Relaxed point defects in Bi2SiBe2O7 (P-421m)

Each is one defect in a periodic cell, named by the atoms that it adds and removes. Nearby atoms may have rearranged, and its site needn't be the most stable one. Unless it was free, the lattice is the bulk crystal's, which may come from another functional.

Al in place of one Be atom (AlBe15Bi16O56Si8, charge +1), loosely relaxed in r2SCAN+rVV10:
96
Lattice="-7.4696 -7.4696 0 7.4696 -7.4696 0 0 -7.4696 9.7793" pbc="T T T"
Si -7.462 -7.463 -0.001
Si -3.742 -3.742 -0.001
Be -4.748 -8.498 0.193
Be 2.733 -8.483 0.193
Be -2.708 -6.457 0.191
Be 4.748 -6.468 0.191
O -3.727 -7.478 0.838
O -1.229 -14.339 0.897
O -3.115 -12.423 0.885
O -4.324 -9.976 0.911
O 3.136 -9.976 0.901
O -6.232 -8.054 0.907
O 1.218 -8.087 0.89
O 3.722 -7.457 0.859
O -1.231 -6.878 0.906
O -3.148 -4.973 0.903
O 0.994 -12.206 1.39
O -1.03 -10.179 1.367
O 1.008 -4.749 1.411
O -1.023 -2.716 1.412
Bi -1.207 -12.36 2.291
Bi 1.153 -9.999 2.293
Bi 2.635 -13.839 2.435
Bi -6.304 -10.058 2.38
Bi -1.148 -4.902 2.38
Bi -2.544 -8.662 2.522
Bi 4.905 -8.644 2.517
Bi 2.574 -6.312 2.539
O -2.723 -13.918 3.486
O -4.738 -8.481 3.484
O 2.71 -8.486 3.488
O -2.728 -6.47 3.482
O -0.617 -16.19 3.985
O 0.59 -13.788 3.978
O -4.962 -11.795 3.988
O 2.583 -11.788 3.979
O -0.05 -11.156 3.993
O -2.522 -10.586 3.984
O 4.985 -10.582 3.986
O -0.612 -8.683 3.983
O 0.596 -6.244 3.988
O 0.007 -3.742 4.032
Al 1.048 -12.252 4.705
Be -1.05 -10.154 4.696
Be 6.465 -10.199 4.69
Be 1.018 -4.753 4.692
Si -0.025 -14.997 4.914
Si -3.737 -11.199 4.895
Si 3.794 -11.178 4.915
Si -0.004 -7.466 4.895
Be 2.72 -15.948 5.085
Be -2.722 -13.916 5.086
Be 4.743 -13.926 5.084
Be 2.711 -8.483 5.088
O -3.743 -14.932 5.738
O 1.219 -15.567 5.798
O 3.725 -14.93 5.756
O -1.228 -14.338 5.801
O -3.138 -12.425 5.802
O 4.366 -12.425 5.793
O -4.322 -9.97 5.805
O 3.138 -9.976 5.806
O 1.22 -8.063 5.806
O -1.235 -6.879 5.8
O -1.011 -17.666 6.288
O -6.451 -12.227 6.288
O -1.028 -10.18 6.289
O 1.011 -12.222 6.415
Bi 1.166 -17.516 7.262
Bi -1.219 -12.362 7.342
Bi 6.309 -12.376 7.262
Bi 1.154 -9.989 7.342
Bi -2.567 -16.111 7.38
Bi -4.916 -13.762 7.387
Bi -2.552 -8.654 7.365
Bi 2.613 -13.819 7.486
O -4.759 -15.962 8.382
O 2.727 -15.959 8.384
O -2.717 -13.918 8.38
O 4.751 -13.934 8.382
O -0.006 -18.669 8.913
O -2.517 -18.065 8.854
O -0.604 -16.16 8.854
O -6.872 -13.71 8.866
O 0.596 -13.709 8.889
O -4.966 -11.798 8.867
O 2.502 -11.796 8.888
O -0.007 -11.199 8.948
O -2.506 -10.623 8.873
O -0.576 -8.701 8.873
Be -1.026 -17.649 9.547
Be 1.008 -19.683 9.574
Be 1.013 -12.219 9.593
Be -1.019 -10.187 9.604
Si -3.733 -18.662 9.77
Si -0.011 -14.941 9.77

Al in place of one Be atom (AlBe15Bi16O56Si8, charge -1), loosely relaxed in r2SCAN+rVV10:
96
Lattice="-7.4696 -7.4696 0 7.4696 -7.4696 0 0 -7.4696 9.7793" pbc="T T T"
Si -0.022 -14.902 0.013
Si -3.751 -11.184 0.013
Si 3.733 -11.164 0.014
Si -0.055 -7.467 0.015
Be -4.83 -8.5 0.221
Be 2.671 -8.496 0.222
Be -2.768 -6.488 0.17
Be 4.702 -6.442 0.199
O 3.665 -7.441 0.837
O -1.268 -14.282 0.876
O -3.153 -12.404 0.938
O -4.36 -9.966 0.92
O 1.176 -8.066 0.916
O -3.828 -7.453 0.851
O -1.306 -6.931 0.928
O -3.141 -4.965 0.858
O 3.115 -9.985 0.985
O -6.308 -8.065 0.953
O 0.973 -12.221 1.401
O -1.066 -10.236 1.371
O 0.933 -4.746 1.435
O -1.021 -2.726 1.422
Bi -1.236 -12.358 2.329
Bi -6.352 -10.066 2.421
Bi 1.189 -10.063 2.373
Bi -1.225 -4.925 2.401
Bi 2.574 -13.829 2.494
Bi -2.581 -8.674 2.468
Bi 4.876 -8.73 2.534
Bi 2.559 -6.352 2.526
O -2.754 -13.945 3.481
O -4.757 -8.485 3.511
O 2.683 -8.47 3.479
O -2.747 -6.548 3.458
O 2.534 -11.678 3.765
O -0.595 -16.22 3.937
O -2.535 -10.604 3.923
O -4.995 -11.775 4.009
O 4.888 -10.532 3.981
O -0.658 -8.695 3.954
O 0.567 -6.275 4.009
O -0.053 -3.782 4.036
O 0.576 -13.779 4.086
O -0.019 -11.144 4.092
Be 6.379 -10.248 4.687
Be -1.085 -10.144 4.687
Be 0.99 -4.779 4.698
Si -0.048 -15.05 4.929
Al 1.039 -12.252 4.913
Si -3.733 -11.194 4.877
Si -0.022 -7.518 4.896
Si 3.644 -11.26 4.978
Be 2.714 -15.929 5.106
Be -2.764 -13.912 5.077
Be 4.769 -13.94 5.07
Be 2.712 -8.461 5.081
O 4.706 -12.399 5.555
O -3.837 -14.844 5.741
O -3.086 -12.419 5.733
O 1.195 -15.635 5.801
O 3.665 -14.848 5.774
O -1.319 -14.533 5.815
O -4.273 -9.957 5.81
O 3.259 -9.847 5.784
O 1.196 -8.152 5.779
O -1.242 -6.974 5.834
O 2.336 -12.046 6.077
O -1.012 -17.67 6.283
O -6.472 -12.256 6.28
O -1.154 -10.116 6.277
Bi 6.319 -12.368 7.208
Bi -1.088 -12.309 7.212
Bi 1.205 -17.53 7.3
Bi -2.526 -16.116 7.309
Bi 1.287 -10.021 7.32
Bi -4.874 -13.783 7.448
Bi -2.525 -8.692 7.376
Bi 2.593 -13.857 7.544
O 2.656 -16.069 8.43
O -4.885 -15.998 8.401
O -2.812 -14.076 8.381
O 4.674 -13.849 8.387
O 2.506 -19.206 8.877
O -0.005 -18.657 8.919
O -2.541 -18.071 8.865
O -0.616 -16.161 8.857
O -6.852 -13.691 8.911
O 0.507 -13.669 8.939
O 2.471 -11.802 8.938
O 0.021 -11.121 8.926
O -0.611 -8.646 8.868
O -2.533 -10.438 8.972
Be 0.992 -19.674 9.587
Be -1.044 -17.666 9.553
Be 0.952 -12.199 9.622
Be -1.024 -10.146 9.596

Al in place of one Be atom (AlBe15Bi16O56Si8, charge +1), relaxed in HSE06:
96
Lattice="-7.4696 -7.4696 0 7.4696 -7.4696 0 0 -7.4696 9.7793" pbc="T T T"
Be -4.745 -8.496 0.206
Be 2.739 -8.482 0.205
Be -2.711 -6.46 0.204
Be 4.746 -6.475 0.203
O -1.225 -14.337 0.887
O -3.096 -12.424 0.865
O -4.331 -9.979 0.898
O 3.131 -9.98 0.891
O -6.231 -8.068 0.897
O 1.218 -8.106 0.873
O -3.727 -7.479 0.874
O 3.722 -7.457 0.894
O -1.228 -6.873 0.893
O -3.137 -4.975 0.893
O 0.954 -12.163 1.379
O -1.002 -10.205 1.355
O 0.976 -4.715 1.403
O -0.99 -2.748 1.404
Bi -1.188 -12.349 2.253
Bi -6.315 -10.077 2.348
Bi 1.142 -10.017 2.255
Bi -1.128 -4.888 2.346
Bi 2.668 -13.876 2.474
Bi -2.547 -8.66 2.548
Bi 4.887 -8.624 2.547
Bi 2.602 -6.341 2.577
O -2.752 -13.953 3.498
O -4.704 -8.455 3.492
O 2.745 -8.456 3.5
O -2.754 -6.505 3.49
O -0.628 -16.191 3.993
O 0.586 -13.791 3.986
O -4.961 -11.802 3.999
O 2.584 -11.787 3.985
O -0.054 -11.154 3.957
O -2.525 -10.568 3.999
O 4.985 -10.57 3.994
O -0.628 -8.681 3.996
O 0.606 -6.245 4.002
O 0.006 -3.744 3.994
Al 1.037 -12.243 4.701
Be -1.046 -10.159 4.688
Be 6.469 -10.204 4.676
Be 1.016 -4.751 4.68
Si -0.032 -14.997 4.914
Si -3.739 -11.195 4.896
Si 3.792 -11.171 4.913
Si -0.007 -7.465 4.897
Be 2.722 -15.946 5.099
Be -2.726 -13.918 5.102
Be 4.74 -13.928 5.097
Be 2.713 -8.48 5.104
O 1.216 -15.574 5.782
O -3.752 -14.924 5.775
O 3.721 -14.926 5.788
O -1.234 -14.337 5.796
O -3.125 -12.42 5.788
O 4.371 -12.423 5.776
O -4.335 -9.969 5.796
O 3.132 -9.974 5.8
O 1.214 -8.08 5.794
O -1.237 -6.871 5.791
O -0.979 -17.697 6.277
O -6.484 -12.194 6.28
O -0.986 -10.22 6.285
O 0.981 -12.192 6.413
Bi 1.15 -17.534 7.231
Bi 6.329 -12.354 7.227
Bi -1.216 -12.331 7.318
Bi 1.128 -9.99 7.322
Bi -2.59 -16.085 7.406
Bi -4.895 -13.781 7.427
Bi -2.581 -8.625 7.399
Bi 2.616 -13.823 7.511
O -4.728 -15.928 8.389
O 2.765 -15.932 8.392
O 4.724 -13.974 8.39
O -2.751 -13.948 8.387
O -0.009 -18.669 8.877
O -2.518 -18.052 8.859
O -0.613 -16.157 8.858
O -6.863 -13.707 8.883
O 0.61 -13.709 8.905
O -4.969 -11.804 8.881
O 2.504 -11.808 8.902
O -0.008 -11.2 8.916
O -2.504 -10.617 8.882
O -0.581 -8.702 8.88
Be -1.026 -17.648 9.528
Be 1.002 -19.677 9.561
Be 1.012 -12.217 9.583
Be -1.016 -10.189 9.592
Si -3.729 -18.663 9.768
Si -7.457 -14.936 9.778
Si -0.009 -14.944 9.769
Si -3.739 -11.215 9.778

Al in place of one Be atom (AlBe15Bi16O56Si8, atomic moments summing to 0.7 μB), loosely relaxed in HSE06:
96
Lattice="-7.4696 -7.4696 0 7.4696 -7.4696 0 0 -7.4696 9.7793" pbc="T T T"
Si -7.462 -7.461 -0.001
Be -4.749 -8.494 0.197
Be 2.734 -8.48 0.197
Be -2.714 -6.459 0.196
Be 4.744 -6.47 0.196
O -1.233 -14.343 0.892
O -3.116 -12.424 0.873
O -4.317 -9.969 0.901
O 3.14 -9.974 0.893
O 1.217 -8.084 0.881
O -6.232 -8.05 0.901
O -3.733 -7.474 0.866
O 3.719 -7.456 0.884
O -1.239 -6.886 0.9
O -3.154 -4.976 0.895
O 0.967 -12.176 1.383
O -1.012 -10.2 1.357
O 0.988 -4.726 1.405
O -1.001 -2.74 1.405
Bi -1.196 -12.346 2.26
Bi 1.143 -10.012 2.26
Bi -6.313 -10.069 2.354
Bi -1.14 -4.888 2.353
Bi 2.651 -13.863 2.462
Bi -2.55 -8.652 2.537
Bi 4.889 -8.624 2.531
Bi 2.593 -6.335 2.561
O -2.745 -13.944 3.492
O -4.719 -8.461 3.488
O 2.728 -8.467 3.493
O -2.751 -6.496 3.486
O -0.617 -16.195 3.984
O 0.566 -13.784 3.986
O -4.966 -11.79 3.99
O 2.578 -11.772 3.983
O -0.052 -11.15 3.966
O -2.521 -10.584 3.988
O 4.99 -10.586 3.981
O -0.619 -8.683 3.99
O 0.588 -6.239 3.994
O 0.008 -3.742 3.996
Al 1.038 -12.243 4.711
Be -1.05 -10.156 4.692
Be 6.468 -10.204 4.677
Be 1.015 -4.751 4.683
Si -0.035 -15 4.913
Si -3.739 -11.196 4.891
Si 3.795 -11.171 4.909
Si -0.01 -7.464 4.894
Be 2.72 -15.943 5.093
Be -2.73 -13.918 5.095
Be 4.736 -13.926 5.092
Be 2.711 -8.478 5.095
O 1.218 -15.565 5.782
O -3.756 -14.921 5.768
O 3.717 -14.923 5.783
O -1.244 -14.361 5.8
O -3.142 -12.426 5.788
O 4.362 -12.424 5.776
O -4.32 -9.965 5.795
O 3.155 -9.965 5.799
O 1.218 -8.061 5.794
O -1.243 -6.882 5.795
O -0.994 -17.688 6.276
O -6.466 -12.21 6.28
O -1.012 -10.202 6.287
O 1.001 -12.207 6.422
Bi 1.16 -17.529 7.24
Bi 6.32 -12.358 7.239
Bi -1.218 -12.343 7.335
Bi 1.149 -9.99 7.337
Bi -2.58 -16.089 7.394
Bi -4.905 -13.778 7.416
Bi -2.565 -8.635 7.379
Bi 2.613 -13.824 7.505
O -4.749 -15.943 8.384
O 2.737 -15.946 8.388
O 4.735 -13.954 8.386
O -2.738 -13.94 8.381
O -0.007 -18.664 8.88
O -2.512 -18.067 8.855
O -0.603 -16.16 8.856
O -6.882 -13.699 8.879
O 0.585 -13.7 8.902
O -4.974 -11.789 8.875
O 2.497 -11.788 8.898
O -0.008 -11.193 8.92
O -2.502 -10.624 8.879
O -0.578 -8.701 8.88
Be -1.025 -17.648 9.532
Be 1 -19.675 9.565
Be 1.008 -12.213 9.587
Be -1.018 -10.186 9.594
Si -3.731 -18.658 9.767
Si -0.016 -14.941 9.771
Si -3.742 -11.212 9.776

Al in place of one Be atom (AlBe15Bi16O56Si8, charge -1), relaxed in HSE06:
96
Lattice="-7.4696 -7.4696 0 7.4696 -7.4696 0 0 -7.4696 9.7793" pbc="T T T"
Si -0.026 -14.903 0.017
Si -3.755 -11.181 0.009
Si 3.73 -11.165 0.014
Si -0.051 -7.472 0.012
Be -4.838 -8.501 0.235
Be 2.671 -8.493 0.229
Be -2.774 -6.489 0.184
Be 4.695 -6.442 0.203
O -3.131 -4.966 0.841
O -1.27 -14.27 0.868
O -3.15 -12.403 0.921
O -4.364 -9.965 0.915
O 1.176 -8.08 0.907
O -3.835 -7.453 0.878
O 3.664 -7.441 0.866
O -1.305 -6.933 0.916
O 3.106 -9.987 0.98
O -6.314 -8.075 0.951
O 0.932 -12.189 1.398
O -1.059 -10.254 1.365
O 0.907 -4.722 1.419
O -1.005 -2.753 1.419
Bi -1.213 -12.33 2.285
Bi -6.365 -10.09 2.398
Bi 1.201 -10.094 2.366
Bi -1.197 -4.906 2.36
Bi 2.611 -13.87 2.539
Bi -2.573 -8.666 2.486
Bi 4.863 -8.722 2.568
Bi 2.596 -6.37 2.556
O -2.776 -13.99 3.488
O -4.735 -8.468 3.516
O 2.708 -8.454 3.491
O -2.766 -6.565 3.46
O 2.537 -11.652 3.764
O -0.599 -16.221 3.941
O -2.545 -10.579 3.924
O -5.003 -11.772 4.012
O 4.883 -10.507 4.004
O -0.665 -8.691 3.959
O 0.577 -6.275 4.022
O -0.063 -3.784 4.006
O 0.588 -13.779 4.114
O -0.029 -11.145 4.073
Be 6.379 -10.245 4.679
Be -1.091 -10.142 4.681
Be 0.984 -4.776 4.687
Si -0.043 -15.055 4.933
Al 1.039 -12.236 4.911
Si -3.736 -11.193 4.869
Si -0.02 -7.517 4.898
Si 3.636 -11.251 4.989
Be 2.72 -15.933 5.116
Be -2.764 -13.916 5.085
Be 4.772 -13.943 5.074
Be 2.714 -8.456 5.098
O 4.702 -12.399 5.536
O -3.075 -12.421 5.701
O 1.2 -15.646 5.796
O 3.668 -14.85 5.791
O -3.83 -14.847 5.774
O -1.315 -14.538 5.813
O -4.279 -9.96 5.801
O 3.257 -9.839 5.799
O 1.198 -8.161 5.771
O -1.242 -6.968 5.825
O 2.343 -12.04 6.07
O -1 -17.678 6.278
O -6.508 -12.229 6.272
O -1.162 -10.126 6.27
Bi -1.071 -12.284 7.182
Bi 6.331 -12.349 7.17
Bi 1.21 -17.542 7.292
Bi -2.513 -16.102 7.312
Bi 1.322 -10.041 7.321
Bi -2.517 -8.696 7.391
Bi 2.607 -13.874 7.545
Bi -4.864 -13.818 7.479
O 2.673 -16.051 8.432
O -4.889 -15.989 8.407
O -2.851 -14.1 8.396
O 4.647 -13.871 8.393
O 2.498 -19.209 8.888
O -0.014 -18.658 8.892
O -2.544 -18.055 8.874
O -0.624 -16.161 8.857
O -6.847 -13.691 8.93
O 2.466 -11.782 8.927
O 0.017 -11.118 8.899
O -0.627 -8.647 8.883
O 0.515 -13.669 8.954
O -2.536 -10.437 8.978
Be -1.048 -17.667 9.543
Be 0.982 -19.669 9.58
Be 0.948 -12.196 9.602
Be -1.024 -10.149 9.589
